Relaxed structures: P31c Si3N4(10-10) on C2/m Ga2O3(100)

2 cells of Si3N4(10-10) on 5 of Ga2O3(100), with [0001] along [001]; the film is strained by +3.4% and −1.9% in the plane and −0.4% along its normal. The learned potential PET-MAD placed the film on the substrate, for up to three pairs of terminations. DFT then relaxed up to 6 Å on each side of the interface, with the rest of the substrate held and the rest of the film rigid, and the same atoms of each slab alone.

The strained slab of P31c Si3N4(10-10) alone (96 N and 72 Si atoms), relaxed in r2SCAN+rVV10:
168
Lattice="0 5.807 0 -15.1983 0 0 0 0 32" pbc="T T F"
Si -13.983 5.255 6.635
Si -6.383 5.255 6.635
N -13.73 3.598 6.74
N -6.131 3.598 6.739
N -10.997 2.898 6.845
N -3.398 2.898 6.845
N -13.162 0.805 7.064
N -5.563 0.805 7.064
N -8.008 5.16 7.115
N -0.409 5.16 7.116
Si -12.502 2.469 7.194
Si -4.903 2.469 7.194
N -8.556 2.187 7.476
N -0.956 2.187 7.476
Si -7.625 3.526 7.701
Si -0.025 3.526 7.701
Si -8.446 0.653 8.188
Si -0.847 0.653 8.188
Si -10.168 2.456 8.214
Si -2.569 2.456 8.214
Si -13.19 0.685 8.887
N -10.004 0.737 8.888
Si -5.591 0.685 8.887
N -2.405 0.737 8.888
N -12.502 2.244 9.022
N -4.903 2.244 9.022
N -14.804 0.638 9.388
N -7.205 0.638 9.389
N -14.779 3.623 9.365
N -7.18 3.623 9.365
N -12.388 5.064 9.352
N -4.789 5.064 9.352
N -9.897 3.722 9.483
N -2.298 3.721 9.483
Si -10.719 5.254 9.791
Si -3.119 5.254 9.791
Si -13.159 3.59 9.881
Si -5.559 3.591 9.881
Si -8.472 3.579 10.467
Si -0.872 3.579 10.467
Si -15.131 0.661 11.049
Si -7.532 0.661 11.049
N -8.396 2.132 11.441
N -0.797 2.132 11.441
N -8.364 5.014 11.465
N -0.764 5.014 11.465
N -10.959 5.524 11.514
N -3.36 5.524 11.514
N -13.077 3.636 11.615
N -5.478 3.636 11.615
N -13.632 0.762 11.931
N -6.033 0.762 11.931
Si -12.536 5.229 12.192
Si -4.937 5.229 12.192
Si -9.635 5.232 12.599
Si -2.036 5.232 12.599
Si -13.435 2.327 12.72
Si -5.836 2.327 12.72
Si -8.738 2.326 13.126
Si -1.139 2.326 13.126
N -9.835 3.665 13.386
N -2.236 3.665 13.386
N -9.303 0.753 13.694
N -1.704 0.753 13.694
N -14.767 2.656 13.772
N -7.167 2.656 13.772
N -12.172 2.118 13.898
N -4.573 2.118 13.898
N -12.174 5.026 13.883
N -4.575 5.026 13.883
Si -11.303 3.562 14.311
Si -3.704 3.562 14.311
Si -12.26 0.653 14.86
Si -4.661 0.653 14.86
Si -9.361 0.645 15.434
Si -1.762 0.645 15.434
Si -14.544 2.335 15.459
Si -6.944 2.335 15.459
N -13.779 0.763 15.693
N -6.18 0.763 15.693
N -10.978 0.65 16.003
N -3.379 0.65 16.003
N -8.583 2.12 15.983
N -0.984 2.12 15.983
N -10.983 3.551 16.001
N -3.384 3.551 16.001
N -8.58 5.022 16.02
N -0.981 5.022 16.02
N -13.783 3.666 16.308
N -6.184 3.666 16.308
Si -14.541 5.24 16.543
Si -6.942 5.24 16.543
Si -9.366 3.549 16.569
Si -1.767 3.549 16.569
Si -12.265 3.556 17.144
Si -4.666 3.556 17.144
Si -11.303 0.658 17.692
Si -3.704 0.658 17.692
N -12.177 2.121 18.118
N -4.578 2.121 18.118
N -12.172 5.02 18.106
N -4.573 5.02 18.106
N -14.766 5.559 18.23
N -7.167 5.559 18.23
N -9.307 3.658 18.309
N -1.708 3.658 18.309
N -9.832 0.762 18.615
N -2.233 0.762 18.615
Si -8.737 5.229 18.875
Si -1.138 5.229 18.875
Si -13.435 5.232 19.282
Si -5.835 5.232 19.282
Si -9.636 2.327 19.403
Si -2.036 2.327 19.403
Si -12.538 2.326 19.809
Si -4.938 2.326 19.809
N -13.635 3.665 20.069
N -6.036 3.665 20.069
N -13.103 0.753 20.377
N -5.503 0.753 20.377
N -8.368 2.113 20.532
N -0.769 2.113 20.532
N -10.967 2.656 20.455
N -3.368 2.656 20.455
N -8.403 5.038 20.56
N -0.804 5.038 20.56
Si -15.133 3.567 20.942
Si -7.534 3.567 20.942
Si -8.478 0.679 21.524
Si -0.879 0.679 21.524
Si -13.167 0.697 22.108
Si -5.568 0.697 22.108
Si -10.726 2.366 22.185
Si -3.127 2.366 22.185
N -9.913 0.826 22.489
N -2.313 0.826 22.489
N -14.788 0.727 22.625
N -7.188 0.727 22.625
N -12.395 2.172 22.637
N -4.796 2.172 22.637
N -14.811 3.545 22.603
N -7.212 3.545 22.603
N -12.509 5.157 22.954
N -4.91 5.157 22.954
Si -13.195 3.608 23.088
Si -5.595 3.608 23.088
N -10.018 3.653 23.096
N -2.419 3.653 23.096
Si -8.46 3.569 23.791
Si -0.861 3.569 23.791
Si -10.18 5.374 23.77
Si -2.581 5.374 23.77
Si -7.644 0.632 24.279
Si -0.044 0.632 24.279
N -8.569 5.1 24.51
N -0.969 5.1 24.51
Si -12.516 5.392 24.79
Si -4.917 5.392 24.79
N -8.031 2.268 24.87
N -0.432 2.268 24.87
N -13.178 3.722 24.913
N -5.579 3.722 24.913
N -11.018 0.029 25.126
N -3.419 0.029 25.126
N -13.751 0.706 25.243
N -6.152 0.706 25.243
Si -14.007 2.365 25.34
Si -6.408 2.365 25.34

The interface (80 Ga, 96 N, 120 O and 72 Si atoms), relaxed in r2SCAN+rVV10:
368
Lattice="0 5.807 0 -15.1983 0 0 0 0 57.6" pbc="T T F"
O -13.681 1.219 6.883
O -10.641 1.219 6.883
O -7.601 1.219 6.883
O -4.562 1.219 6.883
O -1.522 1.219 6.883
O -13.679 4.522 6.901
O -10.639 4.522 6.901
O -7.599 4.522 6.901
O -4.56 4.522 6.901
O -1.52 4.522 6.901
Ga -12.161 5.777 7.16
Ga -9.121 5.777 7.16
Ga -6.081 5.777 7.16
Ga -3.042 5.777 7.16
Ga -0.002 5.777 7.16
Ga -13.679 2.866 7.76
Ga -10.639 2.866 7.76
Ga -7.6 2.866 7.76
Ga -4.56 2.866 7.76
Ga -1.52 2.866 7.76
O -12.159 2.854 8.822
O -9.12 2.854 8.822
O -6.08 2.854 8.822
O -3.04 2.854 8.822
O 0 2.854 8.822
O -12.159 5.8 9.05
O -9.119 5.8 9.05
O -6.079 5.8 9.05
O -3.04 5.8 9.05
O 0 5.8 9.05
Ga -13.679 5.769 10.065
Ga -10.639 5.769 10.065
Ga -7.599 5.769 10.065
Ga -4.559 5.769 10.065
Ga -1.52 5.769 10.065
Ga -12.161 2.958 10.771
Ga -9.121 2.958 10.771
Ga -6.081 2.958 10.771
Ga -3.042 2.958 10.771
Ga -0.002 2.958 10.771
O -13.68 4.153 10.906
O -10.641 4.153 10.906
O -7.601 4.153 10.906
O -4.561 4.153 10.906
O -1.522 4.153 10.906
O -13.68 1.573 10.975
O -10.64 1.573 10.975
O -7.6 1.573 10.975
O -4.561 1.573 10.975
O -1.521 1.573 10.975
O -12.159 2.749 12.794
O -9.119 2.749 12.794
O -6.079 2.749 12.794
O -3.04 2.749 12.794
O 0 2.749 12.794
O -12.159 0.141 12.882
O -9.119 0.141 12.882
O -6.079 0.141 12.882
O -3.04 0.141 12.882
O 0 0.141 12.882
Ga -13.679 1.353 12.962
Ga -10.639 1.353 12.962
Ga -7.599 1.353 12.962
Ga -4.559 1.353 12.962
Ga -1.52 1.353 12.962
Ga -12.159 4.341 13.77
Ga -9.119 4.341 13.77
Ga -6.079 4.341 13.77
Ga -3.04 4.341 13.77
Ga 0 4.341 13.77
O -13.679 4.299 14.809
O -10.639 4.299 14.809
O -7.599 4.299 14.809
O -4.559 4.299 14.809
O -1.52 4.299 14.809
O -13.679 1.485 14.893
O -10.639 1.485 14.893
O -7.599 1.485 14.893
O -4.559 1.485 14.893
O -1.52 1.485 14.893
Ga -12.159 1.442 15.931
Ga -9.119 1.442 15.931
Ga -6.079 1.442 15.931
Ga -3.04 1.442 15.931
Ga 0 1.442 15.931
Ga -13.679 4.431 16.739
Ga -10.639 4.431 16.739
Ga -7.599 4.431 16.739
Ga -4.559 4.431 16.739
Ga -1.52 4.431 16.739
O -12.159 5.643 16.819
O -9.119 5.643 16.819
O -6.079 5.643 16.819
O -3.04 5.643 16.819
O 0 5.643 16.819
O -12.159 3.035 16.907
O -9.119 3.035 16.907
O -6.079 3.035 16.907
O -3.04 3.035 16.907
O 0 3.035 16.907
O -13.679 4.206 18.736
O -10.639 4.206 18.736
O -7.599 4.206 18.736
O -4.559 4.206 18.736
O -1.52 4.206 18.736
O -13.679 1.599 18.824
O -10.639 1.599 18.824
O -7.599 1.599 18.824
O -4.559 1.599 18.824
O -1.52 1.599 18.824
Ga -12.159 2.811 18.904
Ga -9.119 2.811 18.904
Ga -6.079 2.811 18.904
Ga -3.04 2.811 18.904
Ga 0 2.811 18.904
Ga -13.679 5.799 19.711
Ga -10.639 5.799 19.711
Ga -7.599 5.799 19.711
Ga -4.559 5.799 19.711
Ga -1.52 5.799 19.711
O -12.159 2.943 20.834
O -9.119 2.943 20.834
O -6.079 2.943 20.834
O -3.04 2.943 20.834
O 0 2.943 20.834
O -12.159 5.756 20.75
O -9.119 5.756 20.75
O -6.079 5.756 20.75
O -3.04 5.756 20.75
O 0 5.756 20.75
Ga -13.679 2.9 21.873
Ga -10.639 2.9 21.873
Ga -7.599 2.9 21.873
Ga -4.559 2.9 21.873
Ga -1.52 2.9 21.873
Ga -12.159 0.081 22.68
Ga -9.119 0.081 22.68
Ga -6.079 0.081 22.68
Ga -3.04 0.081 22.68
Ga 0 0.081 22.68
O -13.679 1.293 22.76
O -10.639 1.293 22.76
O -7.599 1.293 22.76
O -4.559 1.293 22.76
O -1.52 1.293 22.76
O -13.679 4.492 22.848
O -10.639 4.492 22.848
O -7.599 4.492 22.848
O -4.559 4.492 22.848
O -1.52 4.492 22.848
O -15.192 5.666 24.642
O -15.178 3.088 24.705
O -3.075 3.075 24.708
O -9.108 5.648 24.697
O -12.142 5.669 24.668
O -6.085 5.668 24.674
O -3.068 5.678 24.655
O -12.138 3.058 24.779
O -6.09 3.055 24.79
Ga -13.662 4.277 24.838
Ga -4.572 4.278 24.846
Ga -1.531 4.255 24.798
O -9.107 3.103 24.891
Ga -10.657 4.287 24.881
Ga -7.566 4.288 24.889
Ga -3.056 1.476 25.603
Ga -0.027 1.47 25.551
Ga -12.16 1.449 25.665
Ga -9.116 1.438 25.651
Ga -6.042 1.443 25.672
O -13.727 1.395 26.595
O -1.526 1.562 26.576
O -10.631 1.319 26.67
O -7.584 1.325 26.657
O -4.529 1.427 26.694
O -1.542 4.475 26.663
O -13.633 4.433 26.77
O -4.605 4.425 26.786
O -10.714 4.392 26.868
O -7.481 4.402 26.91
Ga -3.031 4.544 27.733
Ga -0.028 4.514 27.691
Ga -9.111 4.376 27.772
Ga -12.222 4.156 27.907
Ga -5.98 4.113 27.951
O -12.204 2.409 28.407
O -0.097 0.295 28.542
Ga -13.915 1.627 28.5
Ga -1.526 1.622 28.53
O -2.957 0.318 28.609
Ga -7.7 1.419 28.555
Ga -10.551 1.509 28.615
O -6.062 2.39 28.574
O -9.095 2.724 28.58
O -0.051 2.943 28.624
O -9.139 0.142 28.696
Ga -4.306 1.666 28.686
O -2.972 2.97 28.661
O -5.422 4.88 29.575
O -12.549 4.951 29.551
N -7.1 0.811 30.437
N -11.096 1.126 30.463
N -13.799 1.324 30.465
N -1.499 1.682 30.614
N -4.36 1.364 30.702
Si -5.521 0.134 30.8
Si -12.53 0.237 30.751
Si -15.196 1.58 31.215
N -8.945 2.93 31.207
Si -7.627 1.955 31.442
Si -2.914 1.552 31.511
Si -10.263 1.715 31.732
Si -9.484 4.245 32.338
N -12.841 5.519 32.526
N -2.78 0.097 32.631
N -2.826 2.993 32.636
Si -1.965 4.456 32.572
N -5.5 5.416 32.564
N -10.134 0.085 32.674
N -10.703 3.045 32.783
N -15.103 1.4 32.923
N -7.437 1.528 33.059
N -0.346 4.299 33.053
N -8.029 4.34 33.284
Si -14.376 5.67 33.33
Si -6.956 5.691 33.443
Si -11.544 5.695 33.718
Si -4.176 5.68 33.687
Si -0.239 2.72 33.972
Si -7.845 2.821 34.108
Si -3.209 2.774 34.329
Si -10.844 2.796 34.438
N -4.286 1.428 34.557
N -11.829 1.386 34.657
N -11.373 4.391 34.939
N -3.783 4.369 34.875
N -14.13 0.007 35.049
N -9.232 2.485 35.034
N -1.617 2.518 34.992
N -6.526 0.055 35.116
N -14.196 2.941 35.15
N -6.585 2.987 35.236
Si -13.3 1.486 35.538
Si -5.706 1.536 35.55
Si -14.262 4.429 36.086
Si -6.672 4.469 36.126
Si -8.96 2.794 36.695
Si -1.361 2.794 36.695
Si -11.377 4.484 36.669
Si -3.778 4.484 36.669
N -8.196 4.366 36.929
N -0.597 4.366 36.929
N -12.999 1.578 37.237
N -5.4 1.578 37.237
N -10.599 3.009 37.219
N -3 3.009 37.219
N -12.994 4.479 37.239
N -5.395 4.479 37.239
N -10.596 0.107 37.255
N -2.997 0.107 37.255
N -8.2 1.463 37.544
N -0.6 1.463 37.544
Si -11.382 1.58 37.804
Si -3.783 1.58 37.804
Si -8.958 5.696 37.778
Si -1.359 5.696 37.778
Si -14.281 1.573 38.38
Si -6.681 1.573 38.38
Si -13.319 4.471 38.928
Si -5.72 4.471 38.928
N -14.188 0.109 39.342
N -6.589 0.109 39.342
N -14.193 3.009 39.354
N -6.594 3.009 39.354
N -11.323 1.471 39.544
N -3.724 1.471 39.544
N -9.183 5.378 39.466
N -1.584 5.378 39.466
N -11.848 4.367 39.85
N -4.249 4.367 39.85
Si -10.753 5.707 40.111
Si -3.153 5.707 40.111
Si -7.851 5.704 40.518
Si -0.252 5.704 40.518
Si -11.651 2.802 40.639
Si -4.052 2.802 40.639
Si -14.553 2.803 41.045
Si -6.954 2.803 41.045
N -8.051 1.464 41.305
N -0.452 1.464 41.305
N -15.118 4.376 41.613
N -7.519 4.376 41.613
N -12.983 2.473 41.691
N -5.384 2.473 41.691
N -10.39 0.103 41.802
N -2.791 0.103 41.802
N -10.389 3.011 41.817
N -2.79 3.011 41.817
Si -9.52 1.567 42.23
Si -1.92 1.567 42.23
Si -10.476 4.476 42.779
Si -2.877 4.476 42.779
Si -12.76 2.794 43.378
Si -5.161 2.794 43.378
Si -15.177 4.484 43.353
Si -7.577 4.484 43.353
N -11.995 4.366 43.612
N -4.396 4.366 43.612
N -14.396 0.107 43.939
N -6.796 0.107 43.939
N -9.2 1.578 43.92
N -1.601 1.578 43.92
N -14.399 3.009 43.902
N -6.8 3.009 43.902
N -9.194 4.479 43.922
N -1.595 4.479 43.922
N -11.999 1.463 44.227
N -4.4 1.463 44.227
Si -15.182 1.58 44.488
Si -7.582 1.58 44.488
Si -12.758 5.696 44.462
Si -5.159 5.696 44.462
Si -10.481 1.573 45.063
Si -2.882 1.573 45.063
Si -9.508 4.416 45.615
Si -1.909 4.416 45.615
N -10.389 0.074 45.974
N -2.79 0.074 45.974
N -10.411 2.977 46.055
N -2.812 2.977 46.055
N -13.008 5.394 46.135
N -5.408 5.394 46.135
N -15.143 1.502 46.236
N -7.544 1.502 46.236
N -8.027 4.297 46.514
N -0.428 4.297 46.514
Si -14.618 5.698 46.731
Si -7.019 5.698 46.731
Si -11.643 5.701 47.124
Si -4.044 5.701 47.124
Si -7.78 2.79 47.466
Si -0.181 2.79 47.466
Si -10.765 2.792 47.743
Si -3.165 2.792 47.743
N -11.807 1.399 48.037
N -4.208 1.399 48.037
N -11.347 4.391 48.197
N -3.747 4.391 48.197
N -14.453 0.103 48.397
N -6.854 0.103 48.397
N -9.202 2.644 48.52
N -1.603 2.644 48.52
N -14.037 2.932 48.685
N -6.438 2.932 48.685
Si -13.314 1.301 48.916
Si -5.715 1.301 48.916
Si -14.272 4.632 49.577
Si -6.673 4.632 49.577
Si -11.581 4.643 49.88
Si -3.982 4.643 49.88
Si -9.198 3.469 50.063
Si -1.599 3.469 50.063
N -12.887 5.639 50.217
N -5.288 5.639 50.217
N -7.939 4.342 50.583
N -0.34 4.342 50.583
N -10.723 3.572 50.736
N -3.124 3.572 50.736

The strained slab of P31c Si3N4(10-10) alone (96 N and 72 Si atoms), relaxed in r2SCAN+rVV10:
168
Lattice="0 5.807 0 -15.1983 0 0 0 0 33.6" pbc="T T F"
N -14.477 0.729 6.625
N -6.878 0.729 6.624
N -11.695 1.387 6.776
N -4.096 1.387 6.776
N -9.076 2.746 7.207
N -1.477 2.746 7.206
Si -12.974 0.563 7.315
Si -5.375 0.563 7.315
Si -7.754 1.759 7.504
Si -0.155 1.76 7.504
Si -10.464 1.689 7.819
Si -2.865 1.69 7.819
Si -9.491 4.16 8.441
Si -1.892 4.159 8.441
N -10.222 5.802 8.701
N -2.623 5.802 8.7
N -12.988 5.532 8.85
N -5.389 5.532 8.85
N -10.66 2.993 8.984
N -3.061 2.993 8.984
N -15.139 1.467 9.183
N -7.54 1.467 9.184
N -7.992 4.279 9.347
N -0.392 4.279 9.347
Si -14.549 5.673 9.632
Si -6.95 5.673 9.632
Si -11.563 5.664 9.909
Si -3.964 5.664 9.909
Si -7.842 2.778 10.259
Si -0.243 2.778 10.259
Si -10.822 2.777 10.642
Si -3.223 2.777 10.642
N -11.823 1.369 10.852
N -4.223 1.369 10.851
N -11.363 4.38 11.14
N -3.764 4.38 11.141
N -9.214 2.5 11.245
N -1.614 2.5 11.245
N -14.181 0.036 11.32
N -6.582 0.037 11.32
N -14.172 2.955 11.4
N -6.573 2.955 11.4
Si -13.295 1.487 11.763
Si -5.696 1.487 11.763
Si -14.266 4.439 12.329
Si -6.667 4.439 12.329
Si -8.957 2.787 12.92
Si -1.358 2.787 12.92
Si -11.374 4.477 12.894
Si -3.775 4.477 12.894
N -8.193 4.359 13.154
N -0.594 4.359 13.154
N -10.596 3.001 13.444
N -2.997 3.001 13.444
N -10.593 0.1 13.48
N -2.994 0.1 13.48
N -12.996 1.571 13.462
N -5.397 1.571 13.462
N -12.991 4.472 13.464
N -5.392 4.472 13.464
N -8.197 1.456 13.769
N -0.597 1.456 13.769
Si -11.379 1.573 14.029
Si -3.78 1.573 14.029
Si -8.955 5.689 14.003
Si -1.356 5.689 14.003
Si -14.278 1.566 14.605
Si -6.678 1.566 14.605
Si -13.316 4.464 15.153
Si -5.717 4.464 15.153
N -14.185 0.102 15.567
N -6.586 0.102 15.567
N -14.19 3.001 15.579
N -6.591 3.001 15.579
N -9.18 5.37 15.691
N -1.581 5.37 15.691
N -11.32 1.464 15.77
N -3.721 1.464 15.77
N -11.845 4.36 16.075
N -4.246 4.36 16.075
Si -10.749 5.7 16.336
Si -3.15 5.7 16.336
Si -7.848 5.697 16.743
Si -0.249 5.697 16.743
Si -11.648 2.795 16.864
Si -4.049 2.795 16.864
Si -14.55 2.796 17.27
Si -6.951 2.796 17.27
N -8.048 1.457 17.53
N -0.449 1.457 17.53
N -15.115 4.369 17.838
N -7.516 4.369 17.838
N -12.98 2.466 17.916
N -5.381 2.466 17.916
N -10.387 0.096 18.027
N -2.788 0.096 18.027
N -10.386 3.004 18.042
N -2.787 3.004 18.042
Si -9.517 1.56 18.455
Si -1.917 1.56 18.455
Si -10.473 4.469 19.004
Si -2.874 4.469 19.004
Si -12.757 2.787 19.603
Si -5.158 2.787 19.603
Si -15.174 4.477 19.578
Si -7.574 4.477 19.578
N -11.992 4.359 19.837
N -4.393 4.359 19.837
N -9.197 1.571 20.145
N -1.597 1.571 20.145
N -14.396 3.001 20.127
N -6.797 3.001 20.127
N -9.191 4.472 20.147
N -1.592 4.472 20.147
N -14.393 0.1 20.164
N -6.793 0.1 20.164
N -11.996 1.456 20.452
N -4.397 1.456 20.452
Si -15.178 1.573 20.713
Si -7.579 1.573 20.713
Si -12.755 5.689 20.687
Si -5.155 5.689 20.687
Si -10.478 1.566 21.288
Si -2.879 1.566 21.288
Si -9.505 4.409 21.84
Si -1.906 4.409 21.84
N -10.386 0.067 22.199
N -2.787 0.067 22.199
N -10.408 2.969 22.279
N -2.808 2.969 22.279
N -13.005 5.387 22.36
N -5.405 5.387 22.36
N -15.14 1.495 22.461
N -7.541 1.495 22.461
N -8.024 4.29 22.738
N -0.425 4.29 22.738
Si -14.615 5.691 22.956
Si -7.016 5.691 22.956
Si -11.64 5.694 23.349
Si -4.041 5.694 23.349
Si -7.777 2.783 23.691
Si -0.178 2.783 23.691
Si -10.762 2.785 23.968
Si -3.162 2.785 23.968
N -11.804 1.391 24.262
N -4.205 1.391 24.262
N -11.343 4.384 24.422
N -3.744 4.384 24.422
N -14.45 0.096 24.622
N -6.851 0.096 24.622
N -9.199 2.637 24.745
N -1.6 2.637 24.745
N -14.034 2.925 24.91
N -6.435 2.925 24.91
Si -13.311 1.294 25.141
Si -5.712 1.294 25.141
Si -14.269 4.625 25.802
Si -6.67 4.625 25.802
Si -11.578 4.636 26.105
Si -3.979 4.636 26.105
Si -9.195 3.462 26.288
Si -1.596 3.462 26.288
N -12.884 5.632 26.442
N -5.285 5.632 26.442
N -7.936 4.335 26.808
N -0.337 4.335 26.808
N -10.72 3.565 26.961
N -3.121 3.565 26.961
